Relaxed structures from a DFT study of these cases:
- dicarbonyl(cyclopentadienyl)cobalt adsorbed on amorphous SiO2 with 4.1 OH per nm²
- the reaction O-H* + CoCp(CO)2 → O-Co(CO)2* + CpH (CoCp(CO)2 = dicarbonyl(cyclopentadienyl)cobalt) on amorphous SiO2 with 4.1 OH per nm²
- the reaction CoCp(CO)2 → Co(C5H5)(CO)* + CO (CoCp(CO)2 = dicarbonyl(cyclopentadienyl)cobalt) on amorphous SiO2 with 4.1 OH per nm²

They can include metastable forms and reference structures, such as a clean host or a free molecule. Learned potentials proposed many of the starting structures, and made any amorphous part.

A slab (C7CoH17O62Si29), relaxed in r2SCAN+rVV10 with the first 34 atoms held:
116
Lattice="12.0481 0 0 -0.1842 12.0409 0 0 0 30" pbc="T T F"
H 6.495 8.504 6
H 1.397 2.37 6.221
H 5.891 4.253 6.189
H 11.44 11.547 6.236
O 0.269 11.59 6.618
O 0.771 2.226 6.933
O 8.161 3.645 7.092
H 10.634 4.226 7.212
Si 6.606 3.958 7.436
Si 6.571 8.685 7.449
Si 0.771 0.764 7.654
O 7.192 10.182 7.744
H 2.94 4.14 7.884
Si 9.444 3.98 8.027
O 5.941 2.668 8.148
O 7.549 7.546 8.092
O 5.076 8.57 8.086
O 2.237 0.405 8.21
O 6.488 5.182 8.481
O 9.145 0.083 8.704
O 11.695 0.874 8.784
O 9.067 5.368 8.81
O 3.884 10.753 8.875
O 9.703 2.679 8.951
Si 7.654 6.183 8.968
Si 7.948 10.878 9
Si 3.326 0.06 9.346
Si 10.2 1.178 9.301
Si 4.285 9.267 9.312
O 8.806 9.659 9.647
O 2.968 8.441 9.835
O 6.863 11.426 10.101
O 5.329 9.28 10.562
O 2.308 11.819 10.685
Si 3.018 4.298 9.327
O 3.035 5.894 9.455
O 4.47 1.161 9.659
Si 5.362 2.512 9.661
O 4.378 3.739 9.993
O 1.799 3.606 10.144
O 7.314 6.46 10.518
Si 2.862 7.02 10.567
O 6.539 2.616 10.776
O 10.349 1.098 10.903
Si 9.176 9.482 11.224
O 1.41 6.784 11.254
O 10.649 10.039 11.509
O 11.727 3.28 11.551
O 4.133 7.034 11.584
Si 1.294 3.322 11.657
O 9.005 7.97 11.747
Si 7.085 11.504 11.708
O 9.038 3.174 11.757
Si 10.448 2.365 11.92
Si 4.978 8.395 11.924
Si 7.6 2.444 11.989
Si 7.674 7.064 11.965
Si 1.999 0.29 12.132
O 7.954 0.869 12.054
O 8.138 10.353 12.11
O 1.959 1.929 12.21
O 0.311 11.826 12.365
O 6.411 7.938 12.525
O 1.695 4.583 12.635
Si 1.169 6.134 12.722
O 5.832 11.355 12.717
Si 11.392 10.628 12.815
O 4.001 9.259 12.876
O 8.002 5.904 13.023
O 11.701 6.16 13.305
O 2.738 11.62 13.262
O 10.744 1.825 13.404
O 0.207 9.376 13.363
O 7.046 2.821 13.46
O 1.928 7.204 13.698
O 10.341 11.274 13.892
Si 3.37 10.286 13.961
H 7.921 10.307 14.34
H 3.668 2.405 14.413
Si 1.132 8.484 14.352
Si 5.935 11.346 14.377
Si 10.244 0.743 14.499
Si 8.575 5.612 14.508
O 9.282 4.152 14.578
O 8.711 1.097 14.824
Si 7.329 1.964 14.843
H 1.004 2.716 14.77
O 4.532 5.896 14.806
O 6.182 0.82 14.907
Si 11.292 6.485 14.873
O 9.698 6.726 14.915
O 2.268 9.504 14.875
O 7.132 10.394 14.883
O 4.544 10.755 14.944
H 10.092 4.099 15.106
H 6.489 5.961 15.299
C 3.157 2.466 15.362
C 3.817 5.225 15.419
O 0.086 7.79 15.388
C 1.752 2.635 15.544
O 7.346 5.612 15.571
O 11.599 5.183 15.799
O 11.052 0.927 15.888
H 0.483 4.936 15.945
H 11.939 0.571 15.967
O 7.114 2.873 16.145
H 7.23 3.835 16.074
Co 2.826 4.217 16.38
C 3.786 2.369 16.65
H 4.844 2.245 16.819
C 1.524 2.712 16.942
H 0.566 2.865 17.418
C 2.354 5.512 17.412
C 2.784 2.535 17.62
O 2.064 6.382 18.102
H 2.927 2.556 18.689

A slab (C7CoH17O62Si29), relaxed in r2SCAN+rVV10 with the first 34 atoms held:
116
Lattice="12.0481 0 0 -0.1842 12.0409 0 0 0 30" pbc="T T F"
H 6.495 8.504 6
H 1.397 2.37 6.221
H 5.891 4.253 6.189
H 11.44 11.547 6.236
O 0.269 11.59 6.618
O 0.771 2.226 6.933
O 8.161 3.645 7.092
H 10.634 4.226 7.212
Si 6.606 3.958 7.436
Si 6.571 8.685 7.449
Si 0.771 0.764 7.654
O 7.192 10.182 7.744
H 2.94 4.14 7.884
Si 9.444 3.98 8.027
O 5.941 2.668 8.148
O 7.549 7.546 8.092
O 5.076 8.57 8.086
O 2.237 0.405 8.21
O 6.488 5.182 8.481
O 9.145 0.083 8.704
O 11.695 0.874 8.784
O 9.067 5.368 8.81
O 3.884 10.753 8.875
O 9.703 2.679 8.951
Si 7.654 6.183 8.968
Si 7.948 10.878 9
Si 3.326 0.06 9.346
Si 10.2 1.178 9.301
Si 4.285 9.267 9.312
O 8.806 9.659 9.647
O 2.968 8.441 9.835
O 6.863 11.426 10.101
O 5.329 9.28 10.562
O 2.308 11.819 10.685
Si 3.013 4.295 9.33
O 3.005 5.891 9.472
O 4.471 1.166 9.662
Si 5.367 2.517 9.672
O 4.383 3.749 9.989
O 1.805 3.585 10.148
O 7.313 6.415 10.536
Si 2.836 7.024 10.579
O 6.524 2.635 10.821
O 10.365 1.099 10.899
Si 9.198 9.469 11.214
O 1.394 6.789 11.289
O 10.693 9.976 11.484
O 11.739 3.282 11.565
O 4.118 7.037 11.591
Si 1.306 3.313 11.668
O 8.994 7.954 11.708
Si 7.119 11.495 11.705
O 9.056 3.189 11.762
Si 10.461 2.363 11.916
Si 4.958 8.408 11.912
O 7.986 0.868 12.003
Si 7.628 2.437 12.001
Si 7.648 7.082 11.963
Si 2.01 0.288 12.137
O 8.184 10.36 12.1
O 1.964 1.921 12.215
O 0.334 11.791 12.355
O 6.4 7.998 12.489
O 1.72 4.578 12.63
O 5.884 11.357 12.745
Si 1.182 6.117 12.761
Si 11.446 10.561 12.788
O 3.982 9.275 12.857
O 7.915 6.055 13.177
O 0.281 9.318 13.322
O 2.762 11.636 13.271
O 10.716 1.816 13.403
O 11.729 6.114 13.387
O 7.182 2.74 13.529
H 4.139 5.482 13.722
O 1.974 7.187 13.708
O 10.392 11.184 13.863
Si 3.379 10.298 13.958
Si 1.192 8.469 14.36
Si 5.963 11.313 14.397
Si 10.344 0.655 14.466
Si 8.252 6.509 14.716
O 9.718 7.229 14.675
H 8.039 10.534 14.68
O 8.766 0.825 14.768
C 4.381 5.356 14.764
Si 7.474 1.822 14.87
H 4.828 3.164 14.905
Si 11.202 6.642 14.85
O 2.308 9.502 14.891
O 7.13 10.289 14.89
O 4.577 10.711 14.941
O 6.249 0.765 14.981
H 7.1 8.424 15.122
O 1.273 2.769 15.327
C 4.757 4.121 15.399
O 7.158 7.484 15.36
O 0.157 7.801 15.419
O 8.373 5.176 15.646
H 4.094 7.386 15.621
C 1.989 3.595 15.705
O 11.231 0.812 15.796
H 11.915 1.49 15.802
C 4.356 6.349 15.755
O 11.125 5.395 15.9
H 7.687 3.695 16.026
H 9.283 5.031 15.963
O 7.535 2.738 16.172
Co 3.041 4.808 16.279
H 11.598 5.5 16.735
C 5.013 4.369 16.776
C 4.732 5.738 17.003
C 1.867 5.433 17.342
H 5.332 3.641 17.503
O 1.026 5.806 18.046
H 4.793 6.249 17.951

A slab (C7CoH17O62Si29), relaxed in r2SCAN+rVV10 with the first 34 atoms held:
116
Lattice="12.0481 0 0 -0.1842 12.0409 0 0 0 30" pbc="T T F"
H 6.495 8.504 6
H 1.397 2.37 6.221
H 5.891 4.253 6.189
H 11.44 11.547 6.236
O 0.269 11.59 6.618
O 0.771 2.226 6.933
O 8.161 3.645 7.092
H 10.634 4.226 7.212
Si 6.606 3.958 7.436
Si 6.571 8.685 7.449
Si 0.771 0.764 7.654
O 7.192 10.182 7.744
H 2.94 4.14 7.884
Si 9.444 3.98 8.027
O 5.941 2.668 8.148
O 7.549 7.546 8.092
O 5.076 8.57 8.086
O 2.237 0.405 8.21
O 6.488 5.182 8.481
O 9.145 0.083 8.704
O 11.695 0.874 8.784
O 9.067 5.368 8.81
O 3.884 10.753 8.875
O 9.703 2.679 8.951
Si 7.654 6.183 8.968
Si 7.948 10.878 9
Si 3.326 0.06 9.346
Si 10.2 1.178 9.301
Si 4.285 9.267 9.312
O 8.806 9.659 9.647
O 2.968 8.441 9.835
O 6.863 11.426 10.101
O 5.329 9.28 10.562
O 2.308 11.819 10.685
Si 3.015 4.293 9.327
O 3.013 5.889 9.453
O 4.471 1.164 9.663
Si 5.365 2.515 9.668
O 4.38 3.743 9.991
O 1.801 3.583 10.14
O 7.325 6.423 10.536
Si 2.855 7.018 10.566
O 6.535 2.625 10.799
O 10.35 1.095 10.904
Si 9.195 9.474 11.216
O 1.411 6.783 11.267
O 10.677 10.011 11.499
O 11.734 3.266 11.565
O 4.14 7.025 11.566
Si 1.303 3.312 11.658
O 9.002 7.962 11.72
Si 7.104 11.489 11.705
O 9.045 3.174 11.794
Si 10.453 2.354 11.928
Si 4.963 8.395 11.911
O 7.955 0.863 12.041
Si 7.604 2.437 12.008
Si 7.658 7.079 11.97
Si 2.012 0.281 12.139
O 8.177 10.363 12.105
O 1.961 1.919 12.218
O 0.334 11.797 12.385
O 6.409 7.993 12.496
O 1.711 4.574 12.624
Si 1.192 6.124 12.738
O 5.86 11.314 12.723
O 3.964 9.254 12.843
Si 11.417 10.586 12.814
O 7.951 6.035 13.161
O 11.73 6.138 13.337
O 2.771 11.63 13.267
O 10.73 1.817 13.42
O 0.222 9.329 13.361
O 7.093 2.769 13.507
O 1.97 7.194 13.696
O 10.363 11.236 13.886
Si 3.37 10.273 13.951
H 3.572 2.181 14.448
O 4.549 5.537 14.377
Si 1.169 8.462 14.36
Si 5.949 11.27 14.375
Si 10.267 0.7 14.498
H 8.015 10.406 14.517
Si 8.267 6.394 14.727
O 8.715 0.983 14.809
H 0.92 2.618 14.751
Si 11.233 6.578 14.844
O 9.728 7.12 14.769
O 6.192 0.732 14.931
Si 7.338 1.868 14.863
O 2.274 9.512 14.877
O 7.129 10.266 14.869
O 4.57 10.669 14.937
C 3.824 5.029 15.108
H 7.027 8.238 15.17
C 3.06 2.352 15.382
O 7.147 7.31 15.413
O 0.156 7.762 15.414
C 1.66 2.584 15.536
O 8.408 5.012 15.581
O 11.231 5.283 15.833
O 11.047 0.884 15.899
H 9.307 4.845 15.906
H 11.992 0.723 15.952
H 0.043 4.871 16.01
H 7.5 3.689 16.083
O 7.181 2.768 16.172
Co 2.788 4.206 16.209
C 3.683 2.367 16.676
H 4.736 2.225 16.864
C 1.433 2.812 16.92
C 2.399 5.647 17.063
H 0.48 3.025 17.382
C 2.685 2.665 17.619
O 2.173 6.618 17.634
H 2.825 2.791 18.681

A slab (C7CoH17O62Si29), relaxed in r2SCAN+rVV10 with the first 34 atoms held:
116
Lattice="12.0481 0 0 -0.1842 12.0409 0 0 0 30" pbc="T T F"
H 6.495 8.504 6
H 1.397 2.37 6.221
H 5.891 4.253 6.189
H 11.44 11.547 6.236
O 0.269 11.59 6.618
O 0.771 2.226 6.933
O 8.161 3.645 7.092
H 10.634 4.226 7.212
Si 6.606 3.958 7.436
Si 6.571 8.685 7.449
Si 0.771 0.764 7.654
O 7.192 10.182 7.744
H 2.94 4.14 7.884
Si 9.444 3.98 8.027
O 5.941 2.668 8.148
O 7.549 7.546 8.092
O 5.076 8.57 8.086
O 2.237 0.405 8.21
O 6.488 5.182 8.481
O 9.145 0.083 8.704
O 11.695 0.874 8.784
O 9.067 5.368 8.81
O 3.884 10.753 8.875
O 9.703 2.679 8.951
Si 7.654 6.183 8.968
Si 7.948 10.878 9
Si 3.326 0.06 9.346
Si 10.2 1.178 9.301
Si 4.285 9.267 9.312
O 8.806 9.659 9.647
O 2.968 8.441 9.835
O 6.863 11.426 10.101
O 5.329 9.28 10.562
O 2.308 11.819 10.685
Si 3.013 4.294 9.328
O 3.015 5.89 9.459
O 4.472 1.164 9.662
Si 5.366 2.516 9.672
O 4.381 3.746 9.989
O 1.802 3.586 10.144
O 7.32 6.418 10.536
Si 2.849 7.02 10.569
O 6.52 2.635 10.824
O 10.347 1.09 10.901
Si 9.193 9.471 11.215
O 1.399 6.791 11.262
O 11.723 3.271 11.542
O 10.682 9.988 11.49
O 4.128 7.031 11.581
Si 1.29 3.311 11.658
O 8.994 7.959 11.719
Si 7.105 11.49 11.707
O 9.042 3.18 11.78
Si 10.449 2.357 11.914
Si 4.955 8.404 11.911
O 7.962 0.865 12.023
Si 7.609 2.435 12.016
Si 7.649 7.081 11.968
Si 2.004 0.284 12.136
O 8.18 10.364 12.104
O 1.943 1.917 12.213
O 0.33 11.782 12.353
O 6.4 7.996 12.491
O 1.674 4.578 12.623
Si 1.169 6.126 12.728
O 5.866 11.33 12.735
O 3.965 9.266 12.848
Si 11.439 10.561 12.795
O 7.926 6.047 13.173
O 11.702 6.158 13.322
O 0.251 9.305 13.332
O 2.754 11.633 13.273
O 10.726 1.816 13.402
O 7.152 2.748 13.541
O 1.963 7.175 13.695
O 10.401 11.196 13.886
Si 3.363 10.282 13.957
H 5.194 4.569 14.09
H 3.774 2.297 14.343
Si 1.174 8.448 14.355
Si 5.947 11.285 14.39
Si 10.318 0.672 14.461
H 8.009 10.442 14.567
C 4.307 4.431 14.688
Si 8.222 6.46 14.735
O 8.745 0.84 14.762
C 3.557 3.243 14.816
Si 11.188 6.601 14.819
O 9.692 7.179 14.76
Si 7.431 1.818 14.878
O 2.28 9.493 14.881
O 7.114 10.256 14.873
O 4.56 10.692 14.939
O 6.23 0.739 14.958
H 7.018 8.345 15.136
O 7.083 7.401 15.353
O 0.143 7.756 15.404
C 3.703 5.403 15.543
O 8.315 5.115 15.639
C 2.452 3.491 15.709
H 4.07 6.405 15.704
O 11.252 0.954 15.753
H 11.878 4.699 15.82
O 11.124 5.296 15.795
H 9.217 4.911 15.934
H 1.72 2.754 16.011
H 7.568 3.657 16.099
C 2.53 4.835 16.142
O 7.519 2.688 16.207
H 11.089 0.473 16.566
Co 4.259 3.795 16.683
H 1.886 5.329 16.855
C 4.585 2.266 17.399
C 5.314 4.604 17.77
O 4.805 1.241 17.869
O 6.039 5.136 18.486

A slab (C7CoH17O62Si29), relaxed in r2SCAN+rVV10 with the first 34 atoms held:
116
Lattice="12.0481 0 0 -0.1842 12.0409 0 0 0 30" pbc="T T F"
H 6.495 8.504 6
H 1.397 2.37 6.221
H 5.891 4.253 6.189
H 11.44 11.547 6.236
O 0.269 11.59 6.618
O 0.771 2.226 6.933
O 8.161 3.645 7.092
H 10.634 4.226 7.212
Si 6.606 3.958 7.436
Si 6.571 8.685 7.449
Si 0.771 0.764 7.654
O 7.192 10.182 7.744
H 2.94 4.14 7.884
Si 9.444 3.98 8.027
O 5.941 2.668 8.148
O 7.549 7.546 8.092
O 5.076 8.57 8.086
O 2.237 0.405 8.21
O 6.488 5.182 8.481
O 9.145 0.083 8.704
O 11.695 0.874 8.784
O 9.067 5.368 8.81
O 3.884 10.753 8.875
O 9.703 2.679 8.951
Si 7.654 6.183 8.968
Si 7.948 10.878 9
Si 3.326 0.06 9.346
Si 10.2 1.178 9.301
Si 4.285 9.267 9.312
O 8.806 9.659 9.647
O 2.968 8.441 9.835
O 6.863 11.426 10.101
O 5.329 9.28 10.562
O 2.308 11.819 10.685
Si 3.019 4.298 9.327
O 3.036 5.894 9.455
O 4.47 1.161 9.659
Si 5.362 2.512 9.662
O 4.38 3.74 9.993
O 1.801 3.604 10.144
O 7.313 6.459 10.518
Si 2.862 7.02 10.567
O 6.538 2.615 10.779
O 10.352 1.102 10.903
Si 9.177 9.479 11.222
O 1.41 6.785 11.254
O 11.728 3.289 11.546
O 10.652 10.031 11.503
O 4.134 7.035 11.584
Si 1.296 3.323 11.657
O 9.005 7.968 11.747
Si 7.087 11.504 11.707
O 9.038 3.176 11.757
Si 10.451 2.373 11.916
Si 4.978 8.396 11.925
O 7.961 0.868 12.048
Si 7.603 2.442 11.988
Si 7.673 7.063 11.965
Si 1.996 0.289 12.133
O 8.137 10.349 12.109
O 1.955 1.928 12.21
O 0.309 11.822 12.359
O 6.412 7.939 12.525
O 1.697 4.583 12.634
Si 1.17 6.133 12.722
O 5.836 11.359 12.719
Si 11.393 10.623 12.81
O 4.004 9.261 12.877
O 8.002 5.904 13.025
O 11.702 6.16 13.304
O 2.739 11.618 13.259
O 10.753 1.837 13.402
O 0.208 9.373 13.362
O 7.053 2.81 13.464
O 1.928 7.203 13.698
O 10.322 11.263 13.872
Si 3.369 10.287 13.963
H 7.886 10.256 14.281
H 3.734 2.485 14.438
Si 1.134 8.484 14.352
Si 5.936 11.343 14.378
Si 10.258 0.738 14.472
Si 8.582 5.608 14.505
O 9.296 4.151 14.566
O 8.719 1.069 14.809
Si 7.344 1.948 14.842
H 1.065 2.715 14.806
O 4.565 5.993 14.821
O 6.19 0.813 14.921
Si 11.295 6.485 14.872
O 9.701 6.726 14.915
O 2.271 9.501 14.876
O 7.141 10.394 14.875
O 4.545 10.755 14.945
H 10.112 4.101 15.087
H 6.502 5.961 15.313
C 3.226 2.55 15.389
C 3.848 5.32 15.43
O 0.086 7.791 15.389
C 1.82 2.686 15.575
O 7.356 5.594 15.573
O 11.193 0.947 15.78
O 11.603 5.183 15.798
H 0.49 4.939 15.941
O 7.163 2.858 16.149
H 7.258 3.822 16.068
Co 2.86 4.307 16.389
H 11.138 0.307 16.49
C 3.864 2.488 16.675
H 4.925 2.39 16.842
C 1.597 2.776 16.97
H 0.637 2.908 17.446
C 2.338 5.601 17.395
C 2.862 2.641 17.648
O 2.015 6.471 18.072
H 3.008 2.681 18.715

A slab (C7CoH17O62Si29), relaxed in r2SCAN+rVV10 with the first 34 atoms held:
116
Lattice="12.0481 0 0 -0.1842 12.0409 0 0 0 30" pbc="T T F"
H 6.495 8.504 6
H 1.397 2.37 6.221
H 5.891 4.253 6.189
H 11.44 11.547 6.236
O 0.269 11.59 6.618
O 0.771 2.226 6.933
O 8.161 3.645 7.092
H 10.634 4.226 7.212
Si 6.606 3.958 7.436
Si 6.571 8.685 7.449
Si 0.771 0.764 7.654
O 7.192 10.182 7.744
H 2.94 4.14 7.884
Si 9.444 3.98 8.027
O 5.941 2.668 8.148
O 7.549 7.546 8.092
O 5.076 8.57 8.086
O 2.237 0.405 8.21
O 6.488 5.182 8.481
O 9.145 0.083 8.704
O 11.695 0.874 8.784
O 9.067 5.368 8.81
O 3.884 10.753 8.875
O 9.703 2.679 8.951
Si 7.654 6.183 8.968
Si 7.948 10.878 9
Si 3.326 0.06 9.346
Si 10.2 1.178 9.301
Si 4.285 9.267 9.312
O 8.806 9.659 9.647
O 2.968 8.441 9.835
O 6.863 11.426 10.101
O 5.329 9.28 10.562
O 2.308 11.819 10.685
Si 3.014 4.294 9.329
O 3.017 5.89 9.459
O 4.473 1.164 9.663
Si 5.367 2.516 9.672
O 4.382 3.746 9.99
O 1.803 3.589 10.146
O 7.32 6.418 10.537
Si 2.849 7.02 10.569
O 6.521 2.634 10.824
O 10.349 1.091 10.901
Si 9.193 9.47 11.215
O 1.401 6.789 11.263
O 11.724 3.271 11.545
O 10.683 9.988 11.486
O 4.128 7.031 11.582
Si 1.291 3.312 11.66
O 8.995 7.958 11.718
Si 7.106 11.49 11.707
O 9.044 3.179 11.782
Si 10.451 2.356 11.916
Si 4.956 8.404 11.912
O 7.964 0.864 12.022
Si 7.611 2.434 12.016
Si 7.65 7.081 11.968
Si 2.006 0.285 12.136
O 8.18 10.363 12.104
O 1.945 1.918 12.213
O 0.331 11.783 12.352
O 6.401 7.997 12.491
O 1.676 4.578 12.627
Si 1.171 6.126 12.731
O 5.867 11.331 12.736
O 3.965 9.266 12.849
Si 11.44 10.56 12.791
O 7.926 6.047 13.173
O 11.704 6.158 13.325
O 0.252 9.305 13.326
O 2.757 11.634 13.272
O 10.728 1.814 13.404
O 7.152 2.746 13.54
O 1.964 7.178 13.696
O 10.398 11.193 13.879
Si 3.363 10.283 13.957
H 5.181 4.497 14.059
H 3.717 2.269 14.42
Si 1.173 8.451 14.354
Si 5.947 11.286 14.39
Si 10.319 0.667 14.46
H 8.009 10.443 14.566
C 4.302 4.401 14.678
Si 8.222 6.463 14.735
O 8.746 0.837 14.761
Si 11.188 6.604 14.82
O 9.692 7.181 14.76
Si 7.433 1.817 14.878
C 3.53 3.235 14.862
O 2.278 9.498 14.881
O 7.114 10.257 14.874
O 4.56 10.692 14.94
O 6.23 0.74 14.961
H 7.021 8.349 15.135
O 7.083 7.405 15.351
O 0.142 7.76 15.404
C 3.738 5.415 15.51
O 8.315 5.118 15.641
H 4.131 6.413 15.629
O 11.252 0.938 15.755
C 2.447 3.539 15.767
H 11.876 4.701 15.823
O 11.124 5.301 15.799
H 9.216 4.918 15.94
H 1.708 2.829 16.111
H 7.573 3.659 16.095
O 7.526 2.69 16.205
C 2.564 4.894 16.152
H 11.061 0.476 16.573
Co 4.282 3.834 16.694
H 1.943 5.427 16.857
C 4.612 2.319 17.437
C 5.345 4.663 17.758
O 4.835 1.304 17.924
O 6.077 5.205 18.459

A slab (H12O60Si29), relaxed in r2SCAN+rVV10 with the first 34 atoms held:
101
Lattice="12.0481 0 0 -0.1842 12.0409 0 0 0 30" pbc="T T F"
H 6.495 8.504 6
H 1.397 2.37 6.221
H 5.891 4.253 6.189
H 11.44 11.547 6.236
O 0.269 11.59 6.618
O 0.771 2.226 6.933
O 8.161 3.645 7.092
H 10.634 4.226 7.212
Si 6.606 3.958 7.436
Si 6.571 8.685 7.449
Si 0.771 0.764 7.654
O 7.192 10.182 7.744
H 2.94 4.14 7.884
Si 9.444 3.98 8.027
O 5.941 2.668 8.148
O 7.549 7.546 8.092
O 5.076 8.57 8.086
O 2.237 0.405 8.21
O 6.488 5.182 8.481
O 9.145 0.083 8.704
O 11.695 0.874 8.784
O 9.067 5.368 8.81
O 3.884 10.753 8.875
O 9.703 2.679 8.951
Si 7.654 6.183 8.968
Si 7.948 10.878 9
Si 3.326 0.06 9.346
Si 10.2 1.178 9.301
Si 4.285 9.267 9.312
O 8.806 9.659 9.647
O 2.968 8.441 9.835
O 6.863 11.426 10.101
O 5.329 9.28 10.562
O 2.308 11.819 10.685
Si 3.013 4.296 9.33
O 3.019 5.892 9.461
O 4.469 1.163 9.658
Si 5.362 2.513 9.664
O 4.378 3.742 9.989
O 1.799 3.606 10.157
O 7.31 6.462 10.517
Si 2.858 7.021 10.571
O 6.534 2.617 10.784
O 10.349 1.098 10.901
Si 9.18 9.482 11.221
O 1.412 6.796 11.277
O 10.656 10.029 11.507
O 11.724 3.284 11.556
O 4.135 7.033 11.583
Si 1.29 3.318 11.671
O 9.003 7.97 11.744
Si 7.088 11.501 11.708
O 9.034 3.174 11.758
Si 10.445 2.365 11.92
Si 4.977 8.397 11.92
Si 7.598 2.441 11.997
Si 7.671 7.069 11.961
Si 2.003 0.291 12.134
O 7.954 0.866 12.053
O 8.147 10.355 12.107
O 1.953 1.925 12.214
O 0.32 11.814 12.366
O 6.407 7.939 12.528
O 1.691 4.581 12.649
Si 1.175 6.129 12.738
O 5.84 11.339 12.72
Si 11.401 10.617 12.812
O 3.994 9.251 12.874
O 7.993 5.912 13.026
O 11.71 6.158 13.335
O 2.746 11.618 13.261
O 10.737 1.815 13.398
O 0.219 9.358 13.351
O 7.059 2.808 13.475
O 1.94 7.186 13.728
O 10.355 11.256 13.898
Si 3.377 10.288 13.958
Si 1.146 8.485 14.352
H 7.954 10.33 14.38
Si 5.948 11.329 14.381
Si 10.261 0.733 14.498
Si 8.579 5.644 14.506
O 9.281 4.188 14.573
O 8.727 1.079 14.831
O 6.204 0.795 14.916
Si 7.341 1.946 14.856
Si 11.28 6.523 14.882
O 9.69 6.784 14.882
O 2.275 9.509 14.877
O 7.132 10.352 14.879
O 4.558 10.732 14.943
H 10.027 4.096 15.182
O 0.096 7.809 15.403
O 7.373 5.639 15.599
H 6.705 6.327 15.58
O 11.096 0.919 15.87
O 11.532 5.246 15.864
H 11.896 0.411 16.007
H 7.198 3.817 16.081
O 7.172 2.855 16.163
H 0.35 5.085 16.242

A slab (C7CoH17O62Si29), relaxed in r2SCAN+rVV10 with the first 34 atoms held:
116
Lattice="12.0481 0 0 -0.1842 12.0409 0 0 0 30" pbc="T T F"
H 6.495 8.504 6
H 1.397 2.37 6.221
H 5.891 4.253 6.189
H 11.44 11.547 6.235
O 0.269 11.591 6.618
O 0.771 2.226 6.933
O 8.161 3.645 7.092
H 10.633 4.226 7.212
Si 6.606 3.958 7.436
Si 6.571 8.685 7.449
Si 0.771 0.764 7.654
O 7.192 10.182 7.744
H 2.94 4.14 7.884
Si 9.444 3.98 8.027
O 5.941 2.668 8.148
O 7.549 7.546 8.092
O 5.076 8.57 8.086
O 2.237 0.405 8.21
O 6.488 5.182 8.481
O 9.145 0.083 8.704
O 11.695 0.874 8.784
O 9.067 5.368 8.81
O 3.884 10.753 8.875
O 9.703 2.679 8.951
Si 7.654 6.183 8.968
Si 7.948 10.878 9.001
Si 3.326 0.06 9.346
Si 10.2 1.178 9.301
Si 4.285 9.267 9.312
O 8.806 9.659 9.647
O 2.968 8.441 9.835
O 6.863 11.426 10.101
O 5.329 9.28 10.562
O 2.308 11.819 10.685
Si 3.015 4.296 9.332
O 3.004 5.892 9.469
O 4.471 1.165 9.661
Si 5.366 2.516 9.668
O 4.388 3.751 9.987
O 1.813 3.587 10.159
O 7.313 6.416 10.535
Si 2.845 7.023 10.58
O 6.534 2.625 10.806
O 10.355 1.093 10.901
Si 9.201 9.466 11.212
O 1.406 6.788 11.297
O 10.696 9.968 11.485
O 11.736 3.278 11.551
O 4.13 7.035 11.584
Si 1.303 3.308 11.673
O 8.997 7.952 11.709
Si 7.116 11.49 11.704
O 9.055 3.181 11.773
Si 10.464 2.357 11.919
Si 4.96 8.406 11.913
O 7.971 0.863 12.034
Si 7.622 2.437 11.996
Si 7.648 7.083 11.961
Si 2.011 0.278 12.143
O 8.185 10.359 12.099
O 1.948 1.911 12.222
O 0.341 11.766 12.364
O 6.407 8.004 12.489
O 1.703 4.568 12.65
O 5.877 11.336 12.736
Si 1.187 6.115 12.765
Si 11.434 10.553 12.798
O 3.979 9.268 12.858
O 7.922 6.049 13.168
O 2.771 11.627 13.269
O 10.739 1.817 13.405
O 11.73 6.117 13.39
O 0.24 9.299 13.359
O 7.147 2.762 13.513
O 1.976 7.17 13.731
O 10.355 11.204 13.834
Si 3.375 10.285 13.964
Si 1.182 8.454 14.378
Si 5.96 11.291 14.385
Si 10.349 0.663 14.473
H 8.033 10.439 14.549
Si 8.238 6.484 14.714
O 9.705 7.195 14.722
O 8.789 0.958 14.812
Si 7.428 1.839 14.84
Si 11.196 6.616 14.863
O 2.292 9.501 14.888
O 7.139 10.28 14.877
O 4.578 10.7 14.944
O 6.253 0.745 14.966
H 7.043 8.37 15.126
O 7.122 7.432 15.359
O 0.161 7.761 15.438
O 8.341 5.129 15.621
O 11.311 0.691 15.754
H 7.598 3.8 15.93
O 11.033 5.376 15.9
H 9.229 5.004 16.006
O 7.339 2.85 16.109
H 11.735 4.842 16.277
H 11.252 1.425 16.383
O 9.774 9.815 16.584
O 10.757 2.877 17.458
C 9.164 10.103 17.486
C 9.614 2.659 17.651
H 5.197 1.896 17.898
Co 7.999 2.265 17.891
H 6.527 11.717 17.899
C 6.895 0.57 18.473
C 6.07 1.739 18.515
C 7.998 0.822 19.317
C 6.607 2.685 19.425
H 8.826 0.156 19.499
H 6.187 3.644 19.68
C 7.832 2.138 19.892
H 8.521 2.609 20.576
